Relaxed structures from a DFT study of interstitial H in amorphous In-Ga-Zn oxide (In:Ga:Zn = 2:2:1)

They can include metastable forms and reference structures, such as a clean host or a free molecule. Learned potentials proposed many of the starting structures, and made any amorphous part.

A periodic cell (Ga28HIn28O98Zn14, charge +1), relaxed in r2SCAN:
169
Lattice="12.8972 0 0 0 12.8972 0 0 0 12.8972" pbc="T T T"
O 9.511 2.358 0.13
Ga 0.853 7.975 0.11
O 10.305 5.034 0.172
Ga 8.054 3.529 0.339
O 9.338 7.938 0.419
Zn 0.92 12.533 0.357
O 7.181 10.194 0.537
In 5.356 1.32 0.728
Ga 11.305 3.52 0.705
O 2.015 1.082 0.761
O 4.747 12.053 0.85
Ga 10.679 6.711 0.886
O 11.773 10.82 0.895
Ga 4.278 4.504 1.114
O 0.009 4.698 1.063
Ga 10.069 11.525 1.148
O 12.281 7.627 1.197
O 1.886 8.742 1.43
In 3.191 10.637 1.383
Ga 8.282 8.995 1.481
O 7.092 0.622 1.567
O 5.907 5.366 1.609
O 2.831 5.567 1.565
O 4.202 2.787 1.68
Zn 6.603 11.699 1.7
O 4.572 9.152 1.959
Zn 0.161 9.877 1.972
O 1.415 11.401 2.105
O 10.058 0.142 2.209
O 8.21 3.71 2.188
In 8.675 1.677 2.345
Ga 1.29 4.815 2.338
O 9.363 10.267 2.264
Zn 2.602 1.858 2.423
O 10.987 3.115 2.5
In 2.983 7.45 2.747
O 10.643 6.284 2.753
O 7.266 8.415 2.888
O 1.422 3.217 3.142
O 12.791 0.581 3.203
Zn 9.729 4.594 3.206
Ga 12.162 7.206 3.262
Ga 5.827 9.489 3.322
Ga 6.149 5.61 3.386
O 0.954 6.3 3.41
O 12.179 9.102 3.458
O 6.369 11.242 3.565
Ga 11.112 0.079 3.716
Ga 1.327 12.452 3.671
O 2.957 0.369 3.788
O 4.525 6.49 3.794
Zn 10.296 9.805 3.878
In 12.496 2.634 4.038
O 7.527 1.381 4.259
O 2.45 8.682 4.33
O 5.832 4.129 4.49
O 7.475 6.205 4.452
O 10.599 11.534 4.669
O 10.786 1.492 4.851
O 9.767 8.338 4.94
Zn 7.488 12.191 4.947
Ga 6.069 2.381 4.964
O 9.174 4.13 5.134
In 7.735 8.178 5.13
O 5.6 8.89 5.072
In 0.535 9.326 5.136
O 0.956 11.373 5.088
O 12.018 4.421 5.247
O 12.524 7.363 5.332
O 2.485 4.528 5.515
In 0.764 5.623 5.584
In 3.969 12.771 5.598
O 4.426 1.969 5.746
In 4.111 5.699 5.672
O 0.694 2.086 5.764
In 9.004 2.057 5.756
Ga 3.473 8.986 5.832
Zn 2.484 2.621 6.036
O 4.041 10.709 6
In 7.328 4.955 6.148
O 7.791 10.232 6.091
Ga 10.562 4.524 6.34
Ga 5.889 10.413 6.312
O 5.997 12.379 6.311
O 8.716 0.12 6.511
O 6.987 2.636 6.634
In 10.952 7.993 6.581
O 11.911 9.992 6.729
In 10.571 11.926 6.692
O 3.847 7.476 6.832
O 1.784 9.309 6.892
O 5.426 5.106 7.131
O 7.47 7.132 7.071
O 2.566 0.025 7.16
Zn 12.322 1.959 7.164
In 1.005 11.556 7.168
O 10.482 6.065 7.299
O 10.336 2.913 7.358
O 12.237 0.022 7.617
O 1.296 6.074 7.607
Zn 5.616 7.459 7.757
In 5.131 3.166 7.852
In 7.172 0.39 7.961
O 8.289 4.757 8.016
Ga 1.59 7.868 8.041
O 5.943 9.5 7.971
O 3.004 2.907 8.085
Ga 8.871 6.583 8.258
O 9.687 8.393 8.251
In 8.203 9.964 8.268
O 9.931 11.175 8.478
O 12.697 8.088 8.718
O 5.339 1.189 8.75
Ga 9.093 3.31 8.777
In 1.579 4.301 8.787
O 0.031 2.708 8.865
In 11.521 9.874 8.893
In 3.289 0.72 8.956
O 0.5 11.072 9.198
O 7.117 11.594 9.202
O 8.081 1.894 9.331
Zn 5.298 10.678 9.346
O 2.562 8.488 9.517
O 5.459 7.343 9.719
In 12.733 0.296 9.804
O 3.119 5.614 9.833
O 3.653 11.604 9.821
O 5.413 3.634 9.907
O 8.43 6.594 10.098
O 10.965 1.373 10.2
O 10.082 4.063 10.184
O 0.051 4.872 10.182
O 1.77 0.879 10.293
Ga 11.758 3.163 10.284
Ga 3.706 7.3 10.33
In 12.587 6.92 10.375
O 8.011 9.281 10.477
In 1.987 10.313 10.496
Ga 7.019 7.711 10.587
In 6.289 1.89 10.669
Ga 4.073 4.391 10.823
O 10.885 9.802 10.847
Ga 9.53 5.475 11.306
O 10.799 6.883 11.347
Zn 9.633 8.483 11.398
O 5.484 10.552 11.393
In 7.585 11.171 11.442
O 7.415 0.351 11.506
In 9.434 0.901 11.491
O 4.478 0.917 11.637
O 2.655 3.517 11.624
O 0.513 9.308 11.748
O 12.727 12.24 11.708
O 1.198 6.637 11.849
Ga 4.267 11.947 11.769
Zn 2.498 1.609 11.922
Ga 12.019 10.585 11.987
O 12.291 3.006 12.075
In 0.934 4.541 12.13
O 3.798 8.085 12.05
O 7.89 5.031 12.18
O 4.702 5.263 12.319
O 2.632 11.178 12.313
O 9.522 11.825 12.328
O 6.613 7.609 12.389
O 6.457 2.823 12.614
H 3.609 7.352 12.652
Ga 6.395 5.871 12.79
Zn 5.482 9.15 12.861

A periodic cell (Ga28HIn28O98Zn14, charge +1), relaxed in HSE06:
169
Lattice="12.8972 0 0 0 12.8972 0 0 0 12.8972" pbc="T T T"
O 9.541 2.358 0.105
O 10.34 5.064 0.149
Ga 0.849 7.98 0.108
Ga 8.08 3.501 0.318
O 9.339 7.943 0.411
O 7.197 10.207 0.537
Zn 0.62 12.615 0.588
In 5.344 1.33 0.697
Ga 11.335 3.553 0.691
O 1.908 1.051 0.775
Ga 10.667 6.726 0.904
O 11.872 10.992 0.912
O 4.725 12.073 0.854
O 0.049 4.71 1.03
Ga 4.268 4.498 1.119
O 12.261 7.666 1.191
Ga 10.094 11.556 1.151
O 1.884 8.721 1.439
In 3.17 10.657 1.365
O 7.057 0.623 1.544
Ga 8.299 9.014 1.474
O 4.18 2.769 1.646
O 5.902 5.348 1.619
O 2.843 5.575 1.591
Zn 6.557 11.702 1.694
O 4.562 9.187 1.966
Zn 0.164 9.862 1.979
O 10.022 0.152 2.237
O 8.248 3.671 2.165
O 9.452 10.241 2.219
O 1.431 11.368 2.175
Ga 1.292 4.822 2.334
In 8.608 1.647 2.358
Zn 2.58 1.84 2.405
O 11.062 3.157 2.486
O 10.648 6.288 2.756
In 2.979 7.46 2.758
O 7.285 8.439 2.877
O 1.424 3.224 3.135
O 12.781 0.543 3.175
Zn 9.759 4.563 3.197
Ga 12.158 7.214 3.267
Ga 5.837 9.496 3.313
Ga 6.121 5.602 3.396
O 0.928 6.291 3.414
O 12.185 9.104 3.473
O 6.397 11.238 3.559
Ga 11.098 0.097 3.729
Ga 1.321 12.438 3.72
O 2.936 0.371 3.82
O 4.502 6.479 3.806
Zn 10.305 9.825 3.892
In 12.512 2.637 4.032
O 7.529 1.372 4.267
O 2.419 8.639 4.365
O 5.848 4.103 4.466
O 7.441 6.207 4.456
O 10.601 11.555 4.693
O 10.786 1.523 4.833
O 9.744 8.357 4.936
Ga 6.069 2.372 4.972
Zn 7.497 12.178 4.963
O 9.177 4.131 5.127
In 7.725 8.171 5.121
O 5.632 8.892 5.057
O 0.93 11.362 5.13
In 0.519 9.32 5.163
O 12.04 4.392 5.299
O 12.5 7.366 5.34
O 2.466 4.56 5.53
In 0.745 5.642 5.588
In 3.97 12.768 5.607
O 0.711 2.035 5.727
O 4.428 1.953 5.736
In 4.092 5.717 5.689
In 9.006 2.062 5.756
Ga 3.447 8.991 5.848
O 4.051 10.7 5.948
Zn 2.486 2.641 6.007
In 7.317 4.947 6.133
O 7.796 10.239 6.096
Ga 10.552 4.524 6.343
Ga 5.894 10.407 6.295
O 5.995 12.372 6.311
O 8.731 0.133 6.522
O 6.988 2.63 6.625
In 10.912 7.998 6.568
O 11.896 9.961 6.745
In 10.574 11.924 6.711
O 3.874 7.489 6.822
O 1.779 9.308 6.911
Zn 12.353 1.948 7.147
O 5.415 5.065 7.095
O 7.461 7.131 7.056
In 1.013 11.558 7.194
O 2.59 12.883 7.179
O 10.316 2.916 7.349
O 10.464 6.076 7.283
O 12.244 0.011 7.629
O 1.299 6.094 7.606
Zn 5.628 7.502 7.757
In 5.123 3.156 7.853
In 7.174 0.39 7.952
O 8.289 4.759 7.984
O 5.949 9.523 7.96
O 2.999 2.92 8.064
Ga 1.566 7.88 8.069
Ga 8.852 6.583 8.247
O 9.667 8.392 8.244
In 8.206 9.971 8.257
O 9.944 11.154 8.475
O 5.336 1.182 8.738
O 0.02 2.751 8.824
Ga 9.081 3.317 8.762
In 1.583 4.31 8.755
O 12.698 8.092 8.763
In 11.522 9.863 8.907
In 3.3 0.706 8.959
O 0.508 11.064 9.213
O 7.142 11.598 9.186
O 8.053 1.912 9.294
Zn 5.322 10.698 9.348
O 2.565 8.474 9.53
O 5.458 7.364 9.714
In 12.739 0.294 9.812
O 3.663 11.603 9.815
O 5.383 3.596 9.908
O 3.112 5.586 9.869
O 8.392 6.567 10.079
O 10.979 1.377 10.191
O 10.079 4.067 10.165
O 0.078 4.865 10.168
O 1.765 0.917 10.251
Ga 11.759 3.17 10.261
Ga 3.713 7.279 10.329
In 12.564 6.881 10.368
O 8.017 9.28 10.483
In 2.005 10.3 10.498
Ga 7.02 7.709 10.591
In 6.301 1.873 10.654
Ga 4.062 4.353 10.848
O 10.915 9.833 10.871
Ga 9.521 5.479 11.29
O 10.765 6.893 11.277
Zn 9.651 8.509 11.396
O 5.524 10.567 11.392
In 7.606 11.175 11.441
O 7.465 0.348 11.456
In 9.47 0.899 11.495
O 4.476 0.903 11.634
O 2.669 3.487 11.695
O 12.724 12.3 11.716
O 1.151 6.643 11.844
O 0.532 9.353 11.791
Ga 4.283 11.933 11.766
Zn 2.437 1.553 11.941
Ga 12.061 10.633 11.985
O 12.296 3.029 12.052
In 0.955 4.538 12.105
O 3.81 8.034 12.053
O 7.908 5.03 12.207
O 4.718 5.234 12.327
O 2.715 11.084 12.284
O 9.54 11.838 12.34
O 6.605 7.592 12.386
O 6.486 2.796 12.589
H 3.662 7.291 12.648
Ga 6.403 5.857 12.805
Zn 5.488 9.149 12.855

A periodic cell (Ga28In28O98Zn14), relaxed in r2SCAN:
168
Lattice="12.8972 0 0 0 12.8972 0 0 0 12.8972" pbc="T T T"
O 9.53 2.356 0.128
Ga 0.922 7.949 0.129
O 10.315 5.022 0.168
Ga 8.079 3.542 0.338
Zn 0.987 12.538 0.333
O 9.322 7.932 0.411
O 7.118 10.163 0.521
In 5.375 1.338 0.738
Ga 11.321 3.509 0.699
O 1.998 1.141 0.767
Ga 10.682 6.713 0.865
O 11.746 10.737 0.902
O 4.736 12.076 0.86
Ga 4.285 4.52 1.102
O 0.027 4.667 1.061
Ga 10.07 11.493 1.148
O 12.306 7.587 1.185
In 3.199 10.616 1.356
O 1.873 8.755 1.468
Ga 8.232 8.982 1.456
O 7.102 0.603 1.562
O 5.93 5.358 1.605
O 2.843 5.56 1.597
O 4.219 2.802 1.686
Zn 6.584 11.677 1.682
O 4.532 9.14 2.028
Zn 0.181 9.881 1.979
O 1.433 11.405 2.109
O 10.07 0.117 2.205
O 8.227 3.697 2.188
In 8.689 1.659 2.332
Ga 1.302 4.802 2.342
O 9.321 10.252 2.257
Zn 2.623 1.861 2.433
O 10.997 3.098 2.496
O 10.634 6.283 2.738
In 3.068 7.467 2.703
O 7.261 8.396 2.896
O 12.8 0.558 3.209
O 1.427 3.206 3.151
Zn 9.743 4.585 3.205
Ga 12.169 7.194 3.227
Ga 5.831 9.483 3.329
Ga 6.185 5.588 3.383
O 0.933 6.276 3.406
O 12.171 9.089 3.445
O 6.38 11.234 3.559
Ga 11.123 0.049 3.713
Ga 1.343 12.439 3.685
O 2.967 0.372 3.799
O 4.568 6.469 3.791
Zn 10.279 9.776 3.857
In 12.505 2.609 4.035
O 7.551 1.356 4.255
O 2.456 8.617 4.331
O 5.89 4.098 4.484
O 7.508 6.191 4.452
O 10.62 11.501 4.666
O 10.808 1.459 4.856
Ga 6.094 2.349 4.968
O 9.77 8.345 4.973
Zn 7.506 12.154 4.952
O 9.183 4.104 5.131
In 7.738 8.165 5.143
O 5.609 8.887 5.084
In 0.544 9.312 5.108
O 0.99 11.356 5.107
O 12.024 4.393 5.239
O 12.528 7.358 5.335
O 2.503 4.518 5.472
In 0.769 5.605 5.54
In 3.97 12.76 5.607
O 4.442 1.958 5.745
O 0.721 2.055 5.75
In 4.12 5.694 5.663
In 9.027 2.03 5.754
Ga 3.483 8.963 5.818
Zn 2.498 2.629 6.028
O 4.037 10.692 6.007
In 7.336 4.94 6.145
O 7.789 10.226 6.099
Ga 10.575 4.502 6.337
Ga 5.888 10.401 6.331
O 6.001 12.368 6.307
O 8.745 0.09 6.506
O 7.003 2.579 6.646
In 10.976 7.984 6.604
O 11.945 9.991 6.741
In 10.615 11.905 6.692
O 3.868 7.458 6.814
O 1.781 9.276 6.865
O 5.428 5.063 7.109
O 7.44 7.12 7.076
Zn 12.395 1.906 7.181
In 1.063 11.471 7.218
O 2.579 12.893 7.178
O 10.461 6.05 7.279
O 10.335 2.899 7.356
O 1.292 6.035 7.557
O 12.293 12.871 7.65
Zn 5.59 7.464 7.801
In 7.183 0.409 7.941
In 5.129 3.142 7.85
O 8.275 4.753 8.021
Ga 1.552 7.819 7.993
O 5.943 9.509 7.998
O 3.003 2.907 8.077
Ga 8.858 6.583 8.247
O 9.672 8.38 8.241
In 8.229 9.974 8.273
O 9.979 11.158 8.484
O 12.645 8.03 8.672
O 5.336 1.175 8.76
O 0.038 2.767 8.823
Ga 9.1 3.311 8.768
In 1.594 4.321 8.794
In 11.585 9.88 8.912
In 3.279 0.71 8.973
O 7.164 11.615 9.178
O 8.088 1.9 9.32
O 0.588 11.004 9.274
O 2.511 8.395 9.431
Zn 5.328 10.736 9.351
In 12.763 0.21 9.844
O 5.444 7.306 9.751
O 3.651 11.609 9.841
O 5.416 3.632 9.9
O 3.12 5.65 9.853
O 8.44 6.595 10.097
O 11.008 1.356 10.183
O 10.09 4.051 10.181
O 0.054 4.89 10.187
O 1.755 0.94 10.298
Ga 11.78 3.156 10.262
In 12.606 6.945 10.397
Ga 3.676 7.359 10.446
O 8.011 9.284 10.479
Ga 7.017 7.708 10.575
In 2.167 10.12 10.611
In 6.308 1.9 10.67
Ga 4.088 4.427 10.809
O 10.918 9.783 10.854
Ga 9.543 5.471 11.298
O 10.806 6.884 11.361
Zn 9.634 8.486 11.39
O 5.541 10.699 11.366
O 7.458 0.377 11.495
In 9.478 0.9 11.484
In 7.61 11.19 11.455
O 4.485 0.964 11.649
O 2.68 3.542 11.631
O 1.217 6.624 11.849
O 3.639 8.576 11.829
O 0.533 9.275 11.77
Ga 4.257 12.002 11.776
O 12.665 12.261 11.774
Zn 2.505 1.645 11.93
Ga 12.06 10.558 12
O 12.299 3.003 12.058
In 0.944 4.537 12.123
O 7.903 5.051 12.189
O 4.717 5.275 12.314
O 2.588 11.302 12.342
O 9.525 11.819 12.332
O 6.574 7.628 12.374
O 6.484 2.829 12.617
Zn 5.344 9.142 12.668
Ga 6.399 5.89 12.789

A periodic cell (Ga28HIn28O98Zn14, charge -1), relaxed in r2SCAN:
169
Lattice="12.8972 0 0 0 12.8972 0 0 0 12.8972" pbc="T T T"
O 9.472 2.37 0.128
O 10.149 4.986 0.247
Zn 0.945 12.582 0.335
Ga 8.058 3.607 0.367
O 9.266 7.898 0.455
O 7.142 10.184 0.539
O 1.973 1.214 0.677
Ga 11.237 3.509 0.748
In 5.492 1.286 0.759
O 11.74 10.673 0.816
Ga 10.691 6.69 0.897
O 4.805 12.115 0.853
Ga 4.25 4.292 1.091
O 2.462 4.581 1.063
Ga 10.099 11.485 1.068
O 12.678 4.715 1.17
H 3.388 6.766 1.218
O 12.25 7.603 1.285
O 1.915 8.973 1.418
In 3.167 10.838 1.45
Ga 8.246 8.995 1.486
O 7.255 0.602 1.567
O 5.787 5.294 1.633
Zn 0.054 9.506 1.732
Zn 6.697 11.705 1.72
O 4.353 2.629 1.853
O 4.575 9.354 2.007
O 1.312 11.485 2.032
O 10.132 0.086 2.148
O 8.144 3.723 2.217
O 9.35 10.276 2.229
In 8.821 1.716 2.337
Zn 2.6 1.856 2.394
Ga 1.16 4.67 2.366
O 10.831 3.001 2.535
In 3.127 7.577 2.716
O 10.588 6.241 2.798
O 7.24 8.454 2.91
O 1.323 3.087 3.217
Zn 9.632 4.625 3.227
Ga 12.188 7.133 3.166
O 12.741 0.55 3.294
Ga 5.842 9.577 3.348
Ga 6.109 5.518 3.412
O 0.987 6.2 3.403
O 12.185 9.075 3.464
O 6.405 11.312 3.593
Ga 1.286 12.404 3.644
O 2.954 0.27 3.742
Ga 11.066 12.887 3.723
Zn 10.323 9.759 3.812
O 4.517 6.397 3.865
In 12.419 2.557 4.12
O 7.562 1.34 4.28
O 2.49 8.65 4.343
O 7.469 6.179 4.418
O 5.929 4.049 4.544
O 10.5 11.482 4.698
O 10.719 1.41 4.86
O 9.729 8.341 4.919
Ga 6.082 2.294 4.984
Zn 7.535 12.181 4.99
In 7.708 8.156 5.112
O 5.623 8.926 5.079
In 0.544 9.277 5.096
O 0.963 11.33 5.087
O 9.145 4.098 5.173
O 11.995 4.381 5.265
O 12.539 7.32 5.341
O 2.49 4.481 5.468
In 0.763 5.573 5.587
In 3.945 12.741 5.58
O 4.412 1.928 5.74
In 4.052 5.71 5.747
In 8.987 2.029 5.794
O 0.642 2.067 5.857
Ga 3.436 8.98 5.893
Zn 2.433 2.623 6.093
In 7.318 4.946 6.146
O 7.803 10.238 6.124
O 4.031 10.69 6.066
Ga 5.898 10.413 6.34
O 5.986 12.37 6.324
Ga 10.546 4.505 6.354
In 10.931 7.968 6.523
O 8.722 0.101 6.587
O 6.973 2.527 6.695
O 11.902 9.962 6.732
In 10.556 11.893 6.724
O 3.906 7.491 6.862
O 1.734 9.233 6.88
O 2.537 0.016 7.136
O 5.425 5.077 7.13
O 7.466 7.106 7.061
In 0.962 11.559 7.152
Zn 12.307 1.998 7.281
O 10.448 6.06 7.274
O 10.326 2.905 7.393
O 12.202 0.031 7.644
O 1.349 6.013 7.606
In 5.107 3.147 7.835
Zn 5.645 7.476 7.794
In 7.141 0.421 7.977
O 8.278 4.742 8.035
O 5.976 9.514 8.004
O 2.98 2.916 8.091
Ga 1.538 7.808 8.084
O 9.683 8.382 8.223
Ga 8.867 6.576 8.265
In 8.227 9.973 8.29
O 9.982 11.14 8.543
O 5.315 1.196 8.778
Ga 9.102 3.317 8.827
O 12.708 8 8.847
In 3.242 0.767 8.918
O 0.005 2.802 8.944
In 11.55 9.788 8.883
In 1.571 4.327 9.005
O 0.499 11.061 9.175
O 7.161 11.615 9.214
O 8.101 1.896 9.408
O 2.616 8.554 9.414
Zn 5.337 10.718 9.358
In 12.667 0.265 9.838
O 3.199 5.763 9.779
O 5.517 7.388 9.752
O 3.706 11.675 9.782
O 5.431 3.676 9.867
O 8.46 6.616 10.117
O 10.062 4.083 10.242
O 1.728 0.79 10.268
O 10.963 1.418 10.253
Ga 3.755 7.433 10.344
Ga 11.78 3.249 10.393
O 0.014 4.975 10.369
In 2.094 10.394 10.408
O 8.051 9.291 10.535
In 6.251 1.941 10.69
Ga 4.054 4.453 10.727
In 12.653 7.088 10.704
Ga 7.056 7.722 10.662
O 11.055 9.623 10.875
O 2.476 3.523 11.096
Ga 9.492 5.491 11.363
O 5.489 10.625 11.39
O 7.337 0.368 11.537
In 9.362 0.937 11.466
O 10.79 6.863 11.527
Zn 9.653 8.505 11.498
In 7.569 11.187 11.471
O 4.456 0.999 11.66
O 0.738 9.242 11.651
O 12.727 12.19 11.718
Zn 2.469 1.697 11.826
Ga 4.286 12.028 11.775
O 1.33 6.622 11.985
O 3.657 8.374 11.952
Ga 12.202 10.467 11.965
O 12.308 2.997 12.163
O 7.796 5.089 12.184
In 0.999 4.544 12.318
O 4.658 5.103 12.319
O 2.651 11.283 12.3
O 9.496 11.833 12.27
O 6.474 7.61 12.418
O 6.476 2.84 12.637
Ga 1.951 8.156 12.692
Ga 6.265 5.865 12.823
Zn 5.347 9.183 12.857

A periodic cell (Ga28HIn28O98Zn14, charge -1), relaxed in HSE06:
169
Lattice="12.8972 0 0 0 12.8972 0 0 0 12.8972" pbc="T T T"
O 9.486 2.349 0.137
O 10.157 4.973 0.176
Ga 8.069 3.582 0.336
O 9.206 7.911 0.378
Zn 0.905 12.593 0.377
O 7.15 10.198 0.542
O 1.975 1.199 0.674
In 5.475 1.312 0.737
Ga 11.243 3.528 0.757
Ga 10.607 6.709 0.773
O 11.795 10.726 0.852
O 4.786 12.129 0.856
Ga 4.229 4.32 1.121
O 2.449 4.642 1.11
O 12.185 7.636 1.12
Ga 10.122 11.471 1.104
O 12.681 4.739 1.183
H 3.412 6.77 1.255
O 1.928 8.962 1.422
In 3.17 10.846 1.43
Ga 8.258 9.006 1.47
O 7.221 0.628 1.551
O 5.783 5.301 1.644
Zn 6.661 11.731 1.701
O 4.331 2.638 1.822
Zn 0.073 9.52 1.763
O 4.593 9.387 2.04
O 1.33 11.47 2.051
O 10.093 0.068 2.191
O 8.156 3.706 2.179
O 9.433 10.205 2.228
In 8.798 1.708 2.327
Zn 2.592 1.842 2.397
Ga 1.144 4.666 2.404
O 10.844 3.017 2.537
O 10.523 6.26 2.682
In 3.268 7.661 2.713
Ga 12.173 7.058 2.901
O 7.28 8.448 2.896
O 1.304 3.072 3.215
Zn 9.625 4.621 3.207
O 12.741 0.542 3.316
Ga 6.123 5.511 3.42
Ga 5.906 9.583 3.353
O 0.811 6.157 3.465
O 12.22 8.898 3.474
O 6.468 11.308 3.575
Ga 1.28 12.388 3.663
Ga 11.066 12.889 3.742
O 2.933 0.27 3.764
Zn 10.369 9.714 3.848
O 4.542 6.39 3.881
In 12.412 2.563 4.141
O 7.574 1.342 4.273
O 7.486 6.171 4.417
O 2.514 8.596 4.367
O 5.975 4.021 4.512
O 10.572 11.455 4.71
O 10.718 1.417 4.858
Ga 6.085 2.282 4.988
O 9.78 8.318 4.987
Zn 7.55 12.2 4.984
In 7.756 8.136 5.111
O 5.719 8.913 5.067
In 0.585 9.231 5.088
O 0.946 11.28 5.073
O 9.134 4.092 5.165
O 11.966 4.405 5.281
O 2.461 4.544 5.442
In 3.935 12.744 5.586
O 4.406 1.92 5.72
In 0.716 5.583 5.653
In 8.989 2.033 5.786
In 4.029 5.743 5.755
O 12.756 7.435 5.821
O 0.636 2.118 5.873
Ga 3.415 9.005 5.928
O 4.084 10.684 5.936
Zn 2.432 2.685 6.077
In 7.297 4.935 6.131
O 7.84 10.25 6.127
Ga 5.933 10.416 6.297
O 5.991 12.374 6.306
Ga 10.511 4.516 6.36
O 8.739 0.108 6.574
In 10.96 7.993 6.618
O 6.966 2.501 6.687
In 10.56 11.89 6.738
O 3.935 7.513 6.844
O 11.917 10.037 6.803
O 1.766 9.289 6.92
O 7.446 7.098 7.045
O 5.4 5.019 7.078
In 0.916 11.515 7.149
O 2.53 12.828 7.138
Zn 12.312 2.002 7.305
O 10.414 6.067 7.279
O 10.312 2.909 7.382
O 12.203 0.036 7.659
O 1.373 5.979 7.679
In 5.095 3.127 7.84
Zn 5.655 7.546 7.779
In 7.141 0.424 7.952
O 8.263 4.736 8.005
O 5.974 9.557 7.974
O 2.972 2.904 8.085
Ga 1.441 7.811 8.056
Ga 8.835 6.578 8.245
O 9.649 8.39 8.245
In 8.226 9.998 8.277
O 9.969 11.152 8.553
O 5.297 1.173 8.758
Ga 9.082 3.312 8.801
In 3.231 0.741 8.885
O 12.655 8.02 8.889
In 11.55 9.842 8.929
O 0 2.813 8.97
In 1.579 4.316 9.044
O 0.499 11.078 9.204
O 7.165 11.629 9.197
O 8.064 1.903 9.347
O 2.545 8.516 9.417
Zn 5.354 10.749 9.351
O 5.488 7.44 9.73
In 12.684 0.267 9.849
O 3.213 5.733 9.819
O 3.699 11.661 9.786
O 5.41 3.632 9.868
O 8.409 6.6 10.091
O 1.739 0.802 10.246
O 10.049 4.064 10.216
O 10.978 1.405 10.286
Ga 3.725 7.426 10.321
Ga 11.775 3.246 10.414
O 0.014 4.968 10.4
In 2.098 10.373 10.395
O 8.015 9.296 10.521
Ga 7.027 7.721 10.647
In 6.273 1.909 10.663
In 12.638 7.059 10.708
Ga 4.062 4.425 10.754
O 11.047 9.674 10.906
O 2.471 3.526 11.14
Ga 9.46 5.474 11.309
Zn 9.635 8.523 11.428
O 5.506 10.648 11.392
O 7.403 0.36 11.49
In 9.413 0.901 11.512
O 10.745 6.865 11.467
In 7.581 11.189 11.47
O 4.479 0.986 11.656
O 0.742 9.274 11.665
O 12.717 12.214 11.733
Zn 2.472 1.68 11.82
Ga 4.279 12.025 11.765
O 3.644 8.37 11.936
O 1.308 6.638 11.99
Ga 12.218 10.486 11.989
O 12.312 3.012 12.184
O 7.792 5.084 12.188
In 1.001 4.563 12.343
O 4.669 5.069 12.341
O 2.666 11.259 12.291
O 9.498 11.818 12.319
O 6.442 7.589 12.394
O 6.505 2.808 12.594
Ga 1.941 8.175 12.679
Ga 6.266 5.852 12.833
Zn 5.355 9.184 12.818
